Relaxed point defects in Sr3Ga2O6 (R-3)

Each is one defect in a periodic cell, named by the atoms that it adds and removes. Nearby atoms may have rearranged, and its site needn't be the most stable one. Unless it was free, the lattice is the bulk crystal's, which may come from another functional.

One Sr vacancy (Ga12O36Sr17), relaxed in r2SCAN:
65
Lattice="5.7251 9.9162 0 0 -19.8324 0 5.7251 3.3054 -9.4189" pbc="T T T"
Sr 11.337 -6.699 -9.4
Sr 11.289 3.307 -9.371
O 7.3 -4.871 -9.276
O 5.855 -1.099 -9.339
O 9.391 5.678 -9.213
Sr 5.776 -3.347 -8.17
Ga 8.18 -8.517 -7.993
Ga 9.558 0.756 -7.87
Ga 5.853 -12.385 -7.811
O 9.834 -7.743 -7.757
O 8.562 -10.314 -7.655
O 5.07 -14.142 -7.571
O 10.209 -1.146 -7.521
O 6.224 4.743 -7.428
Sr 8.498 -5.338 -7.186
Sr 5.403 0.098 -7.161
O 10.006 2.394 -7.249
O 7.989 0.22 -7.028
O 7.725 -2.749 -6.774
Sr 8.741 5.189 -6.847
O 7.289 -7.605 -6.616
O 5.652 -5.212 -6.497
O 4.247 -2.443 -6.353
O 7.023 7.233 -6.401
Ga 8.761 -1.381 -6.224
Ga 8.408 8.456 -6.109
Ga 5.632 -6.997 -6.017
O 3.544 -15.514 -4.995
Sr 5.801 5.302 -5
O 5.571 0.973 -4.931
Sr 8.285 1.653 -4.832
Sr 3.261 1.851 -4.755
Sr 6 -3.386 -4.705
O 7.948 4.16 -4.746
O 3.577 -10.792 -4.598
O 8.062 9.39 -4.588
O 5.178 -7.761 -4.434
Sr 5.758 -10.038 -3.63
Ga 3.136 -15.069 -3.301
Ga 5.72 0.202 -3.296
Ga 2.914 -5.15 -3.171
O 4.641 -4.583 -3.07
O 5.629 -1.601 -3.011
O 2.037 -13.751 -2.732
O 1.652 -9.143 -2.686
O 4.799 5.11 -2.587
O 2.505 -16.658 -2.497
O 1.837 -3.798 -2.387
Sr 3.038 -1.511 -2.427
Sr 2.867 -11.374 -2.306
Sr 5.586 -6.864 -2.166
O 4.377 0.695 -2.086
O 5.344 -11.805 -1.776
O 2.985 -6.419 -1.783
O 4.203 -8.99 -1.566
O 1.576 0.606 -1.615
Ga 5.829 6.283 -1.638
Ga 2.561 -8.183 -1.39
Ga 2.996 1.733 -1.397
Sr 5.855 -3.399 -1.27
Sr 3.079 4.784 -0.296
O 1.563 -11.651 -0.151
O 3.788 -2.517 -0.249
O 0.656 -15.458 -0.098
Sr 2.57 -4.772 -0.047
